Relaxed surfaces of V5Sc2Sb7Fe4Ni2 (I-4m2)

Miller indices refer to the conventional cell with roughly a = 4.1 Å, c = 40.8 Å. A slab's termination, or an adsorbate's site, needn't be the most stable one. Unless it was free, the lattice is the bulk crystal's, which may come from another functional.

A (001) slab (4 Fe, 2 Ni, 7 Sb, 2 Sc and 5 V atoms, net moment 1.8 μB), relaxed in PBEsol:
20
Lattice="4.0712 0 0 0 4.0712 0 0 0 32.8142" pbc="T T F"
Sc 0 0 7.66
Sb 2.036 2.036 7.682
Ni 0 2.036 9.269
Sb 0 0 10.694
V 2.036 2.036 10.74
Fe 2.036 0 12.117
V 0 0 13.555
Sb 2.036 2.036 13.565
Fe 0 2.036 14.98
Sb 0 0 16.407
V 2.036 2.036 16.407
Fe 2.036 0 17.835
Sb 2.036 2.036 19.249
V 0 0 19.259
Fe 0 2.036 20.697
Sb 0 0 22.121
V 2.036 2.036 22.074
Ni 2.036 0 23.546
Sb 2.036 2.036 25.132
Sc 0 0 25.154
